Relaxed structures from a DFT study of MoCl5 adsorbed on Si-terminated tetragonal MoSi2(112) precovered with 16.9 Si per nm²

They can include metastable forms and reference structures, such as a clean host or a free molecule. Learned potentials proposed many of the starting structures, and made any amorphous part.

A slab (Cl5Mo25Si81, net moment 2 μB), relaxed in rev-vdW-DF2 with the first 48 atoms held:
111
Lattice="12.8556 0 0 -3.222 9.6417 0 0 0 27.5" pbc="T T F"
Si 3.178 3.18 6
Si 9.606 3.18 6
Si -0.039 6.394 6
Si 6.389 6.394 6
Si 3.172 9.608 6
Si 9.6 9.608 6
Si 5.609 2.397 6.673
Si 12.036 2.397 6.673
Si 2.392 5.611 6.673
Si 8.82 5.611 6.673
Si -0.825 8.825 6.673
Si 5.603 8.825 6.673
Mo 1.581 1.583 7.321
Mo 8.009 1.583 7.321
Mo 4.793 4.797 7.321
Mo 11.22 4.797 7.321
Mo 1.576 8.011 7.321
Mo 8.004 8.011 7.321
Si 3.982 0.769 7.968
Si 10.41 0.769 7.968
Si 0.765 3.983 7.968
Si 7.193 3.983 7.968
Si 3.977 7.197 7.968
Si 10.404 7.197 7.968
Si 3.196 3.199 8.641
Si 9.624 3.199 8.641
Si -0.02 6.413 8.641
Si 6.407 6.413 8.641
Si 3.191 9.627 8.641
Si 9.619 9.627 8.641
Mo 5.597 2.385 9.289
Mo 12.024 2.385 9.289
Mo 2.38 5.599 9.289
Mo 8.808 5.599 9.289
Mo -0.836 8.813 9.289
Mo 5.591 8.813 9.289
Si 1.57 1.571 9.937
Si 7.997 1.571 9.937
Si 4.781 4.785 9.937
Si 11.209 4.785 9.937
Si 1.564 7.999 9.937
Si 7.992 7.999 9.937
Si 4 0.787 10.609
Si 10.428 0.787 10.609
Si 0.784 4.001 10.609
Si 7.212 4.001 10.609
Si 3.995 7.215 10.609
Si 10.423 7.215 10.609
Mo 3.168 3.195 11.292
Mo 9.604 3.178 11.306
Mo -0.01 6.379 11.283
Mo 6.416 6.415 11.325
Mo 3.169 9.63 11.275
Mo 9.616 9.641 11.282
Si 5.592 2.419 11.88
Si 12.012 2.405 11.917
Si 2.373 5.584 11.917
Si -0.833 8.8 11.892
Si 5.602 8.806 11.932
Si 8.819 5.582 12.021
Si 1.582 8.038 12.39
Si 1.615 1.58 12.511
Si 8.027 8.063 12.503
Si 8 1.583 12.604
Si 4.78 4.844 12.622
Si 11.134 4.792 12.763
Mo 4.03 0.772 13.227
Mo -2.335 7.304 13.228
Mo 3.939 7.269 13.197
Mo 10.419 0.8 13.251
Mo 7.108 3.967 13.251
Mo 0.799 3.912 13.372
Si 6.366 0.014 13.803
Si 3.243 3.176 13.828
Si 0.068 6.329 13.786
Si 9.546 9.608 13.835
Si 9.414 3.129 13.901
Si 6.68 6.409 13.884
Si -0.93 9.064 14.496
Si 11.59 2.936 14.598
Si 2.946 5.402 14.599
Si 5.287 9.258 14.594
Si 5.697 2.274 14.659
Si 1.869 7.74 14.767
Si 8.65 7.369 15.008
Si 1.111 1.804 15.104
Si 6.032 4.672 15.575
Si 5.048 6.865 15.606
Si 7.702 9.482 15.655
Si 3.363 1.296 15.778
Si -1.201 6.751 15.805
Si 7.999 3.417 15.888
Si 0.395 4.835 15.953
Si 12.474 1.129 16.893
Si 6.486 1.949 16.942
Si 4.465 3.264 16.852
Si 2.521 5.446 16.943
Si -0.233 8.748 16.895
Si 3.931 9.374 16.869
Si 11.696 3.33 16.97
Si 9.641 6.629 16.975
Si 2.07 7.884 17.115
Si 6.049 8.467 17.08
Si 9.61 4.353 17.285
Si -2.356 9.056 18.035
Cl 7.026 7.818 19.057
Cl 8.795 4.579 19.294
Mo 9.539 7.184 19.438
Cl -1.099 6.374 19.468
Cl -2.442 9.421 20.204
Cl 8.913 6.799 21.667

A slab (Cl5Mo25Si81, net moment 1.5 μB), relaxed in rev-vdW-DF2 with the first 48 atoms held:
111
Lattice="12.8556 0 0 -3.222 9.6417 0 0 0 27.5" pbc="T T F"
Si 3.178 3.18 6
Si 9.606 3.18 6
Si -0.039 6.394 6
Si 6.389 6.394 6
Si 3.172 9.608 6
Si 9.6 9.608 6
Si 5.609 2.397 6.673
Si 12.036 2.397 6.673
Si 2.392 5.611 6.673
Si 8.82 5.611 6.673
Si -0.825 8.825 6.673
Si 5.603 8.825 6.673
Mo 1.581 1.583 7.321
Mo 8.009 1.583 7.321
Mo 4.793 4.797 7.321
Mo 11.22 4.797 7.321
Mo 1.576 8.011 7.321
Mo 8.004 8.011 7.321
Si 3.982 0.769 7.968
Si 10.41 0.769 7.968
Si 0.765 3.983 7.968
Si 7.193 3.983 7.968
Si 3.977 7.197 7.968
Si 10.404 7.197 7.968
Si 3.196 3.199 8.641
Si 9.624 3.199 8.641
Si -0.02 6.413 8.641
Si 6.407 6.413 8.641
Si 3.191 9.627 8.641
Si 9.619 9.627 8.641
Mo 5.597 2.385 9.289
Mo 12.024 2.385 9.289
Mo 2.38 5.599 9.289
Mo 8.808 5.599 9.289
Mo -0.836 8.813 9.289
Mo 5.591 8.813 9.289
Si 1.57 1.571 9.937
Si 7.997 1.571 9.937
Si 4.781 4.785 9.937
Si 11.209 4.785 9.937
Si 1.564 7.999 9.937
Si 7.992 7.999 9.937
Si 4 0.787 10.609
Si 10.428 0.787 10.609
Si 0.784 4.001 10.609
Si 7.212 4.001 10.609
Si 3.995 7.215 10.609
Si 10.423 7.215 10.609
Mo 3.178 3.195 11.295
Mo 9.604 3.175 11.278
Mo -0.008 6.392 11.309
Mo 6.417 6.423 11.288
Mo 3.166 9.623 11.264
Mo 9.619 9.635 11.279
Si 5.57 2.404 11.895
Si 12.026 2.411 11.899
Si 2.379 5.61 11.925
Si 5.612 8.832 11.888
Si 8.835 5.581 12.002
Si -0.824 8.791 11.954
Si 1.63 7.983 12.514
Si 8.016 8.071 12.478
Si 1.594 1.606 12.58
Si 7.984 1.577 12.617
Si 4.791 4.829 12.605
Si 11.153 4.774 12.728
Mo 10.406 0.837 13.208
Mo 7.121 3.971 13.201
Mo -2.374 7.23 13.192
Mo 4.061 7.266 13.156
Mo 4.035 0.746 13.293
Mo 0.792 3.971 13.274
Si 3.189 3.262 13.848
Si 6.68 6.392 13.818
Si 3.133 9.511 13.796
Si 9.531 9.572 13.83
Si 9.449 3.172 13.853
Si 0.01 6.373 13.909
Si 11.631 2.924 14.54
Si 5.995 2.132 14.593
Si 2.91 5.517 14.567
Si 5.376 9.282 14.56
Si -1.157 9.524 14.704
Si 8.681 7.356 14.96
Si 1.056 8.319 15.01
Si 1.17 2.588 15.478
Si 5.985 4.588 15.473
Si 11.024 0.016 15.566
Si -1.847 6.466 15.628
Si 5.045 6.8 15.553
Si 3.436 1.784 15.715
Si 8.179 3.789 15.841
Si 0.517 4.902 16.048
Si -0.849 8.32 16.692
Si 6.887 2.05 16.829
Si 2.642 7.906 16.758
Si 4.442 9.485 16.794
Si -0.425 1.328 16.927
Si 11.595 3.525 16.926
Si 2.692 5.485 16.939
Si 6.423 8.205 16.934
Si 4.779 3.221 17.089
Si 9.756 5.037 17.057
Si 8.612 7.125 17.375
Si -2.904 9.005 18.063
Cl 1.794 8.68 18.681
Cl 2.584 1.489 18.828
Cl -0.885 6.404 19.175
Mo -0.677 8.783 19.219
Cl -2.967 9.045 20.279
Cl 0.157 8.847 21.396

A slab (Cl5Mo25Si81), relaxed in rev-vdW-DF2 with the first 48 atoms held:
111
Lattice="12.8556 0 0 -3.222 9.6417 0 0 0 27.5" pbc="T T F"
Si 3.178 3.18 6
Si 9.606 3.18 6
Si -0.039 6.394 6
Si 6.389 6.394 6
Si 3.172 9.608 6
Si 9.6 9.608 6
Si 5.609 2.397 6.673
Si 12.036 2.397 6.673
Si 2.392 5.611 6.673
Si 8.82 5.611 6.673
Si -0.825 8.825 6.673
Si 5.603 8.825 6.673
Mo 1.581 1.583 7.321
Mo 8.009 1.583 7.321
Mo 4.793 4.797 7.321
Mo 11.22 4.797 7.321
Mo 1.576 8.011 7.321
Mo 8.004 8.011 7.321
Si 3.982 0.769 7.968
Si 10.41 0.769 7.968
Si 0.765 3.983 7.968
Si 7.193 3.983 7.968
Si 3.977 7.197 7.968
Si 10.404 7.197 7.968
Si 3.196 3.199 8.641
Si 9.624 3.199 8.641
Si -0.02 6.413 8.641
Si 6.407 6.413 8.641
Si 3.191 9.627 8.641
Si 9.619 9.627 8.641
Mo 5.597 2.385 9.289
Mo 12.024 2.385 9.289
Mo 2.38 5.599 9.289
Mo 8.808 5.599 9.289
Mo -0.836 8.813 9.289
Mo 5.591 8.813 9.289
Si 1.57 1.571 9.937
Si 7.997 1.571 9.937
Si 4.781 4.785 9.937
Si 11.209 4.785 9.937
Si 1.564 7.999 9.937
Si 7.992 7.999 9.937
Si 4 0.787 10.609
Si 10.428 0.787 10.609
Si 0.784 4.001 10.609
Si 7.212 4.001 10.609
Si 3.995 7.215 10.609
Si 10.423 7.215 10.609
Mo 3.181 3.185 11.309
Mo 9.602 3.19 11.286
Mo -0.024 6.378 11.297
Mo 6.419 6.42 11.307
Mo 3.17 9.633 11.259
Mo 9.632 9.629 11.319
Si 5.577 2.417 11.859
Si 12.013 2.405 11.91
Si 2.364 5.586 11.894
Si -0.831 8.788 11.928
Si 5.603 8.816 11.942
Si 8.832 5.592 12.005
Si 1.617 7.988 12.38
Si 1.638 1.584 12.545
Si 8.021 8.091 12.515
Si 8.013 1.618 12.561
Si 4.766 4.832 12.621
Si 11.134 4.77 12.751
Mo 3.945 7.248 13.137
Mo 10.394 0.831 13.217
Mo 7.099 4.006 13.219
Mo 4.075 0.692 13.263
Mo 0.802 3.931 13.334
Mo -2.328 7.258 13.294
Si 3.266 9.598 13.75
Si 6.672 6.442 13.81
Si 3.224 3.145 13.938
Si 9.384 3.146 13.924
Si 0.027 6.341 13.876
Si 9.598 9.61 13.893
Si 5.928 2.153 14.43
Si 2.802 5.4 14.469
Si 11.583 2.926 14.578
Si -0.834 9.069 14.667
Si 1.591 8.046 14.778
Si 5.433 9.391 14.754
Si 8.653 7.369 15.019
Si 1.103 1.905 15.16
Si 6.009 4.685 15.503
Si 11.038 0.035 15.606
Si 5.109 6.964 15.57
Si -1.745 6.319 15.717
Si 3.46 1.577 15.765
Si 0.306 4.79 15.893
Si 8.061 3.67 15.992
Si 3.05 7.585 16.617
Si 6.417 1.897 16.683
Si 2.436 5.319 16.842
Si 11.532 3.414 16.949
Si 4.283 3.777 16.92
Si -1.254 8.366 16.887
Si -0.383 1.247 17.011
Si 6.366 8.37 17.024
Si 9.663 5.022 17.099
Si 4.257 9.519 17.323
Si 8.579 7.228 17.417
Cl 0.65 8.738 18.063
Mo 4.42 1.655 18.264
Cl 2.095 2.404 18.39
Si -2.927 9.019 18.371
Cl 5.029 4.025 19.047
Cl 6.767 0.453 19.337
Cl 4.049 1.262 20.559

A slab (Cl5Mo25Si81, net moment 0.8 μB), relaxed in rev-vdW-DF2 with the first 48 atoms held:
111
Lattice="12.8556 0 0 -3.222 9.6417 0 0 0 27.5" pbc="T T F"
Si 3.178 3.18 6
Si 9.606 3.18 6
Si -0.039 6.394 6
Si 6.389 6.394 6
Si 3.172 9.608 6
Si 9.6 9.608 6
Si 5.609 2.397 6.673
Si 12.036 2.397 6.673
Si 2.392 5.611 6.673
Si 8.82 5.611 6.673
Si -0.825 8.825 6.673
Si 5.603 8.825 6.673
Mo 1.581 1.583 7.321
Mo 8.009 1.583 7.321
Mo 4.793 4.797 7.321
Mo 11.22 4.797 7.321
Mo 1.576 8.011 7.321
Mo 8.004 8.011 7.321
Si 3.982 0.769 7.968
Si 10.41 0.769 7.968
Si 0.765 3.983 7.968
Si 7.193 3.983 7.968
Si 3.977 7.197 7.968
Si 10.404 7.197 7.968
Si 3.196 3.199 8.641
Si 9.624 3.199 8.641
Si -0.02 6.413 8.641
Si 6.407 6.413 8.641
Si 3.191 9.627 8.641
Si 9.619 9.627 8.641
Mo 5.597 2.385 9.289
Mo 12.024 2.385 9.289
Mo 2.38 5.599 9.289
Mo 8.808 5.599 9.289
Mo -0.836 8.813 9.289
Mo 5.591 8.813 9.289
Si 1.57 1.571 9.937
Si 7.997 1.571 9.937
Si 4.781 4.785 9.937
Si 11.209 4.785 9.937
Si 1.564 7.999 9.937
Si 7.992 7.999 9.937
Si 4 0.787 10.609
Si 10.428 0.787 10.609
Si 0.784 4.001 10.609
Si 7.212 4.001 10.609
Si 3.995 7.215 10.609
Si 10.423 7.215 10.609
Mo 3.184 3.18 11.29
Mo 9.603 3.182 11.275
Mo -0.019 6.393 11.272
Mo 6.413 6.423 11.309
Mo 3.166 9.633 11.268
Mo 9.626 9.637 11.302
Si 5.579 2.412 11.892
Si 12.022 2.41 11.898
Si 2.376 5.598 11.907
Si -0.829 8.795 11.93
Si 5.601 8.811 11.941
Si 8.826 5.589 12.005
Si 1.619 7.982 12.418
Si 1.61 1.588 12.545
Si 8.037 8.088 12.518
Si 8.021 1.607 12.59
Si 4.774 4.824 12.619
Si 11.143 4.783 12.725
Mo 10.417 0.835 13.225
Mo 7.107 3.982 13.231
Mo 3.959 7.25 13.159
Mo -2.365 7.262 13.22
Mo 4.055 0.703 13.294
Mo 0.813 3.978 13.258
Si 3.219 9.606 13.747
Si 0.011 6.373 13.834
Si 6.696 6.425 13.815
Si 3.181 3.13 13.871
Si 9.463 3.184 13.863
Si 9.562 9.619 13.919
Si 11.681 2.887 14.53
Si 2.895 5.361 14.546
Si 5.901 2.177 14.624
Si -0.99 9.088 14.667
Si 5.382 9.439 14.692
Si 1.447 8.134 14.824
Si 8.688 7.338 15.075
Si 1.075 2.07 15.156
Si 6.014 4.701 15.508
Si 5.218 7.009 15.636
Si 7.769 9.535 15.623
Si -1.71 6.4 15.652
Si 3.408 1.564 15.755
Si 0.456 4.873 15.802
Si 8.138 3.713 15.878
Si 3.061 7.597 16.519
Si -1.06 3.369 16.84
Si 6.705 2.074 16.899
Si 4.576 3.351 16.932
Si 2.549 5.279 16.926
Si -0.758 8.273 16.906
Si 4.424 9.547 16.935
Si 9.932 4.814 16.955
Si 6.403 8.283 17.311
Si 11.945 1.126 17.414
Si 8.751 6.73 17.468
Si -2.828 8.886 17.934
Cl 5.626 6.925 19.125
Cl 10.583 0.916 19.168
Mo 7.883 7.999 19.365
Cl 8.653 5.835 20.113
Cl -2.666 8.897 20.1
Cl 7.222 8.355 21.578

A slab (Cl5Mo25Si81, net moment 1.5 μB), relaxed in rev-vdW-DF2 with the first 48 atoms held:
111
Lattice="12.8556 0 0 -3.222 9.6417 0 0 0 27.5" pbc="T T F"
Si 3.178 3.18 6
Si 9.606 3.18 6
Si -0.039 6.394 6
Si 6.389 6.394 6
Si 3.172 9.608 6
Si 9.6 9.608 6
Si 5.609 2.397 6.673
Si 12.036 2.397 6.673
Si 2.392 5.611 6.673
Si 8.82 5.611 6.673
Si -0.825 8.825 6.673
Si 5.603 8.825 6.673
Mo 1.581 1.583 7.321
Mo 8.009 1.583 7.321
Mo 4.793 4.797 7.321
Mo 11.22 4.797 7.321
Mo 1.576 8.011 7.321
Mo 8.004 8.011 7.321
Si 3.982 0.769 7.968
Si 10.41 0.769 7.968
Si 0.765 3.983 7.968
Si 7.193 3.983 7.968
Si 3.977 7.197 7.968
Si 10.404 7.197 7.968
Si 3.196 3.199 8.641
Si 9.624 3.199 8.641
Si -0.02 6.413 8.641
Si 6.407 6.413 8.641
Si 3.191 9.627 8.641
Si 9.619 9.627 8.641
Mo 5.597 2.385 9.289
Mo 12.024 2.385 9.289
Mo 2.38 5.599 9.289
Mo 8.808 5.599 9.289
Mo -0.836 8.813 9.289
Mo 5.591 8.813 9.289
Si 1.57 1.571 9.937
Si 7.997 1.571 9.937
Si 4.781 4.785 9.937
Si 11.209 4.785 9.937
Si 1.564 7.999 9.937
Si 7.992 7.999 9.937
Si 4 0.787 10.609
Si 10.428 0.787 10.609
Si 0.784 4.001 10.609
Si 7.212 4.001 10.609
Si 3.995 7.215 10.609
Si 10.423 7.215 10.609
Mo 3.178 3.196 11.295
Mo 9.604 3.175 11.277
Mo -0.008 6.392 11.309
Mo 6.417 6.424 11.288
Mo 3.166 9.623 11.263
Mo 9.62 9.635 11.28
Si 5.569 2.403 11.895
Si 12.027 2.411 11.899
Si 2.378 5.611 11.925
Si 5.611 8.831 11.887
Si 8.834 5.58 12.002
Si -0.825 8.791 11.956
Si 1.629 7.984 12.514
Si 8.014 8.071 12.478
Si 1.594 1.606 12.58
Si 7.985 1.576 12.618
Si 4.79 4.83 12.605
Si 11.153 4.773 12.729
Mo 10.406 0.837 13.207
Mo 7.12 3.971 13.201
Mo -2.376 7.228 13.191
Mo 4.06 7.267 13.156
Mo 4.035 0.748 13.294
Mo 0.792 3.971 13.274
Si 3.189 3.266 13.847
Si 6.679 6.392 13.819
Si 3.131 9.509 13.796
Si 9.534 9.568 13.83
Si 9.45 3.173 13.853
Si 0.008 6.374 13.909
Si 11.631 2.924 14.54
Si 5.998 2.13 14.592
Si 2.907 5.521 14.566
Si 5.376 9.281 14.557
Si -1.158 9.549 14.718
Si 8.68 7.356 14.96
Si 1.048 8.323 15.009
Si 1.168 2.588 15.481
Si 5.984 4.587 15.475
Si 11.023 0.017 15.567
Si -1.849 6.466 15.625
Si 5.044 6.799 15.554
Si 3.439 1.798 15.715
Si 8.182 3.791 15.839
Si 0.517 4.904 16.047
Si -0.853 8.318 16.689
Si 6.893 2.05 16.825
Si 2.641 7.909 16.751
Si 4.447 9.485 16.792
Si -0.426 1.326 16.932
Si 11.597 3.525 16.929
Si 2.693 5.488 16.939
Si 6.425 8.202 16.935
Si 4.788 3.22 17.1
Si 9.757 5.036 17.058
Si 8.613 7.123 17.374
Si -2.903 9.002 18.067
Cl 1.798 8.68 18.676
Cl 2.579 1.483 18.832
Cl -0.868 6.398 19.166
Mo -0.673 8.776 19.217
Cl -2.962 9.028 20.283
Cl 0.162 8.84 21.394

A slab (Mo24Si81), relaxed in rev-vdW-DF2 with the first 48 atoms held:
105
Lattice="12.8556 0 0 -3.222 9.6417 0 0 0 27.5" pbc="T T F"
Si 3.178 3.18 6
Si 9.606 3.18 6
Si -0.039 6.394 6
Si 6.389 6.394 6
Si 3.172 9.608 6
Si 9.6 9.608 6
Si 5.609 2.397 6.673
Si 12.036 2.397 6.673
Si 2.392 5.611 6.673
Si 8.82 5.611 6.673
Si -0.825 8.825 6.673
Si 5.603 8.825 6.673
Mo 1.581 1.583 7.321
Mo 8.009 1.583 7.321
Mo 4.793 4.797 7.321
Mo 11.22 4.797 7.321
Mo 1.576 8.011 7.321
Mo 8.004 8.011 7.321
Si 3.982 0.769 7.968
Si 10.41 0.769 7.968
Si 0.765 3.983 7.968
Si 7.193 3.983 7.968
Si 3.977 7.197 7.968
Si 10.404 7.197 7.968
Si 3.196 3.199 8.641
Si 9.624 3.199 8.641
Si -0.02 6.413 8.641
Si 6.407 6.413 8.641
Si 3.191 9.627 8.641
Si 9.619 9.627 8.641
Mo 5.597 2.385 9.289
Mo 12.024 2.385 9.289
Mo 2.38 5.599 9.289
Mo 8.808 5.599 9.289
Mo -0.836 8.813 9.289
Mo 5.591 8.813 9.289
Si 1.57 1.571 9.937
Si 7.997 1.571 9.937
Si 4.781 4.785 9.937
Si 11.209 4.785 9.937
Si 1.564 7.999 9.937
Si 7.992 7.999 9.937
Si 4 0.787 10.609
Si 10.428 0.787 10.609
Si 0.784 4.001 10.609
Si 7.212 4.001 10.609
Si 3.995 7.215 10.609
Si 10.423 7.215 10.609
Mo 3.17 3.193 11.292
Mo 9.605 3.18 11.291
Mo -0.016 6.385 11.273
Mo 6.411 6.418 11.304
Mo 3.177 9.629 11.299
Mo 9.624 9.636 11.287
Si 5.594 2.415 11.881
Si 12.014 2.409 11.911
Si 2.367 5.579 11.915
Si -0.836 8.794 11.894
Si 5.606 8.807 11.908
Si 8.822 5.579 12.004
Si 1.588 8.035 12.378
Si 1.625 1.577 12.525
Si 8.031 8.059 12.522
Si 8.009 1.596 12.616
Si 4.778 4.843 12.609
Si 11.106 4.766 12.787
Mo 10.429 0.804 13.212
Mo 7.114 3.989 13.211
Mo -2.345 7.29 13.24
Mo 3.929 7.258 13.198
Mo 4.048 0.765 13.252
Mo 0.802 3.904 13.35
Si 3.241 3.174 13.846
Si 0.046 6.302 13.774
Si 9.565 9.62 13.846
Si 6.417 0.019 13.928
Si 6.672 6.418 13.86
Si 9.373 3.131 13.964
Si -0.891 8.991 14.483
Si 5.41 9.166 14.524
Si 5.744 2.315 14.614
Si 11.583 2.888 14.564
Si 2.871 5.419 14.583
Si 1.8 7.796 14.76
Si 1.069 1.831 15.134
Si 8.606 7.378 15.081
Si 6.085 4.674 15.54
Si 4.965 6.776 15.559
Si 7.671 9.518 15.641
Si -1.334 6.68 15.73
Si 3.327 1.296 15.78
Si 0.334 4.809 15.918
Si 8.139 3.638 16.097
Si 4.458 3.275 16.782
Si 3.624 9.439 16.81
Si 6.518 2.07 16.934
Si 11.53 3.373 16.917
Si 2.443 5.49 16.934
Si 5.775 8.517 16.948
Si -0.478 8.759 16.883
Si 12.438 1.14 16.954
Si 9.637 6.731 17.134
Si 1.823 7.908 17.11
Si 9.524 4.42 17.862
Si -2.521 8.905 18.19
